Relaxed structures: Cmcm V2B3(010) on Pm-3m FeCo(110)

4 cells of V2B3(010) on 3 of FeCo(110), with [001] along [001]; the film is strained by −0.7% and −4.7% in the plane and +1.0% along its normal. The learned potential PET-MAD placed the film on the substrate, for up to three pairs of terminations. DFT then relaxed up to 6 Å on each side of the interface, with the rest of the substrate held and the rest of the film rigid, and the same atoms of each slab alone.

The interface (48 B, 18 Co, 18 Fe and 32 V atoms), relaxed in r2SCAN+rVV10:
116
Lattice="2.8279 0 0 0 11.9979 0 0 0 43.2" pbc="T T F"
Co 1.414 0 7.234
Fe 0 2 7.234
Co 1.414 3.999 7.234
Fe 0 5.999 7.234
Co 1.414 7.999 7.234
Fe 0 9.998 7.234
Fe 0 0 9.234
Co 1.414 2 9.234
Fe 0 3.999 9.234
Co 1.414 5.999 9.234
Fe 0 7.999 9.234
Co 1.414 9.998 9.234
Co 1.414 0 11.233
Fe 0 2 11.233
Co 1.414 3.999 11.233
Fe 0 5.999 11.233
Co 1.414 7.999 11.233
Fe 0 9.998 11.233
Fe 0.002 0 13.229
Co 1.414 1.999 13.234
Fe 0.004 3.993 13.239
Co 1.418 5.999 13.209
Fe 0.004 8.006 13.24
Co 1.414 9.999 13.234
Co 1.427 0.001 15.196
Fe 2.82 2.011 15.249
Co 1.429 3.996 15.242
Fe 0.004 6 15.164
Co 1.43 8.004 15.244
Fe 2.821 9.988 15.248
Co 1.427 5.999 17.047
Fe 0.042 0.001 17.195
Co 1.4 1.986 17.196
Co 1.4 10.016 17.195
Fe 0.093 4.049 17.339
Fe 0.097 7.952 17.345
V 1.834 0.016 19.344
V 1.897 2.976 19.349
V 1.91 6.014 19.288
V 1.899 9.051 19.349
B 0.481 4.505 19.991
B 0.482 7.522 19.99
B 0.456 1.501 20.063
B 0.457 10.527 20.062
B 1.893 4.513 20.931
B 1.893 7.515 20.931
B 1.874 1.509 20.976
B 1.874 10.519 20.975
V 0.474 3.016 21.845
V 0.474 6.014 21.824
V 0.474 9.012 21.844
V 0.461 0.015 21.857
B 1.882 1.517 22.704
B 1.887 4.52 22.68
B 1.887 7.509 22.68
B 1.882 10.511 22.704
B 0.468 1.518 23.593
B 0.473 4.519 23.581
B 0.473 7.51 23.581
B 0.468 10.51 23.593
V 1.884 0.015 24.443
V 1.884 3.015 24.443
V 1.884 6.014 24.443
V 1.884 9.014 24.443
B 0.47 1.515 25.313
B 0.47 4.514 25.313
B 0.47 7.514 25.313
B 0.47 10.513 25.313
B 1.884 1.514 26.268
B 1.884 4.514 26.268
B 1.884 7.513 26.268
B 1.884 10.513 26.268
V 0.47 0.015 26.936
V 0.47 3.014 26.936
V 0.47 6.014 26.936
V 0.47 9.013 26.936
V 1.884 1.515 28.595
V 1.884 4.514 28.595
V 1.884 7.514 28.595
V 1.884 10.513 28.595
B 0.47 0.015 29.261
B 0.47 3.014 29.261
B 0.47 6.014 29.261
B 0.47 9.013 29.261
B 1.884 0.015 30.217
B 1.884 3.015 30.217
B 1.884 6.014 30.217
B 1.884 9.014 30.217
V 0.47 1.515 31.087
V 0.47 4.515 31.087
V 0.47 7.514 31.087
V 0.47 10.514 31.087
B 1.884 0.015 31.945
B 1.884 3.015 31.945
B 1.884 6.014 31.945
B 1.884 9.014 31.945
B 0.47 0.015 32.83
B 0.47 3.014 32.83
B 0.47 6.014 32.83
B 0.47 9.013 32.83
V 1.884 1.516 33.645
V 1.884 4.516 33.645
V 1.884 7.515 33.645
V 1.884 10.515 33.645
B 0.471 0.014 34.566
B 0.471 3.014 34.566
B 0.471 6.013 34.566
B 0.471 9.013 34.566
B 1.886 0.01 35.554
B 1.886 3.009 35.554
B 1.886 6.009 35.554
B 1.886 9.008 35.554
V 0.471 1.513 36.08
V 0.471 4.513 36.08
V 0.471 7.512 36.08
V 0.471 10.512 36.08

The strained slab of Cmcm V2B3(010) alone (48 B and 32 V atoms), relaxed in r2SCAN+rVV10:
80
Lattice="2.8279 0 0 0 11.9979 0 0 0 30.24" pbc="T T F"
V 1.897 0.02 6.763
V 1.897 3.019 6.763
V 1.897 6.019 6.763
V 1.897 9.018 6.763
B 0.483 1.52 7.33
B 0.483 4.519 7.33
B 0.483 7.518 7.33
B 0.483 10.518 7.33
B 1.897 1.519 8.292
B 1.897 4.519 8.292
B 1.897 7.518 8.292
B 1.897 10.518 8.292
V 0.483 0.019 9.2
V 0.483 3.019 9.2
V 0.483 6.019 9.2
V 0.483 9.018 9.2
B 1.897 1.519 10.042
B 1.897 4.519 10.042
B 1.897 7.518 10.042
B 1.897 10.518 10.042
B 0.483 1.519 10.935
B 0.483 4.519 10.935
B 0.483 7.518 10.935
B 0.483 10.518 10.935
V 1.897 0.02 11.794
V 1.897 3.019 11.794
V 1.897 6.019 11.794
V 1.897 9.018 11.794
B 0.483 1.519 12.665
B 0.483 4.519 12.665
B 0.483 7.518 12.665
B 0.483 10.518 12.665
B 1.897 1.519 13.62
B 1.897 4.518 13.62
B 1.897 7.518 13.62
B 1.897 10.517 13.62
V 0.483 0.019 14.287
V 0.483 3.019 14.287
V 0.483 6.018 14.287
V 0.483 9.018 14.287
V 1.897 1.519 15.947
V 1.897 4.519 15.947
V 1.897 7.518 15.947
V 1.897 10.518 15.947
B 0.483 0.019 16.613
B 0.483 3.019 16.613
B 0.483 6.018 16.613
B 0.483 9.018 16.613
B 1.897 0.02 17.569
B 1.897 3.019 17.569
B 1.897 6.019 17.569
B 1.897 9.018 17.569
V 0.483 1.52 18.439
V 0.483 4.519 18.439
V 0.483 7.519 18.439
V 0.483 10.518 18.439
B 1.897 0.02 19.297
B 1.897 3.019 19.297
B 1.897 6.019 19.297
B 1.897 9.018 19.297
B 0.482 0.019 20.181
B 0.482 3.019 20.181
B 0.482 6.018 20.181
B 0.482 9.018 20.181
V 1.897 1.52 20.997
V 1.897 4.52 20.997
V 1.897 7.519 20.997
V 1.897 10.519 20.997
B 0.483 0.019 21.918
B 0.483 3.018 21.918
B 0.483 6.018 21.918
B 0.483 9.017 21.918
B 1.899 0.014 22.906
B 1.899 3.014 22.906
B 1.899 6.013 22.906
B 1.899 9.013 22.906
V 0.483 1.518 23.431
V 0.483 4.517 23.431
V 0.483 7.516 23.431
V 0.483 10.516 23.431
